Computed properties of Lu2S2Se (Immm)

Lu2S2Se was built from Sc2S2Se (Immm; itself a constructed crystal) by replacing Sc by Lu.

Our DFT code relaxed the cell in HSE06, with our DFT code's soft PAW datasets, plane waves to 420 eV, Gaussian smearing of 0.02 eV. That geometry also served for SCAN (VASP). A copy was also relaxed with r2SCAN (our DFT code) and the machine-learned potential PET-MAD-S 1.6.

Computing times, on virtual CPUs of a shared AMD EPYC server
Method | k-points | One run
HSE06 (our DFT code) | 7×7×7 | 68 s on 6 CPUs
r2SCAN (our DFT code) | 7×7×7 | 55 s on 1 CPU
SCAN (VASP) | 7×7×7 | not given
mTASK (VASP) | 7×7×7 | not given
PET-MAD-S 1.6 | n/a | under 1 s on 1 CPU
One run is the wall time to compute the 5-atom cell from scratch, at fixed geometry with those k-points, plus any analysis of its bands, orbitals and charges, which differs between methods.

The formation energy's elemental references include the S8 molecule.

Property | Method and value
Band gap (eV) | HSE06 gives 2.71, r2SCAN gives 2.14, SCAN gives 2.15
Formation energy (eV/atom) | HSE06 gives −2.206, r2SCAN gives −2.275, PET-MAD-S 1.6 gives −2.269
Volume per atom (Å³) | HSE06 gives 26.03, r2SCAN gives 25.62, PET-MAD-S 1.6 gives 25.48
Bulk modulus (GPa) | PET-MAD-S 1.6 gives 54
Harmonic-mean electron mass (m_e) | r2SCAN gives 0.388
Shear modulus (GPa) | PET-MAD-S 1.6 gives 35
Debye temperature from elasticity (K) | PET-MAD-S 1.6 gives 260

In HSE06 the gap is indirect.

At 0 K, HSE06 finds no imaginary vibration at the zone centre, though local-orbital rev-vdW-DF2 in the program CP2K finds it unstable, with imaginary vibration at the zone centre (down to 46i cm⁻¹).

The crystal is orthorhombic (Immm). Its primitive cell in fractional coordinates:
a, b, c = 3.941, 5.288, 7.064 Å; α, β, γ = 111.98°, 106.2°, 90°
S 0.1948 0.6948 0.3897
S 0.8052 0.3052 0.6103
Lu 0.839 0.839 0.6781
Lu 0.161 0.161 0.3219
Se 0.5 0 0

Lu has 4 S at 2.67 to 2.68 and 2 Se at 2.82 Å.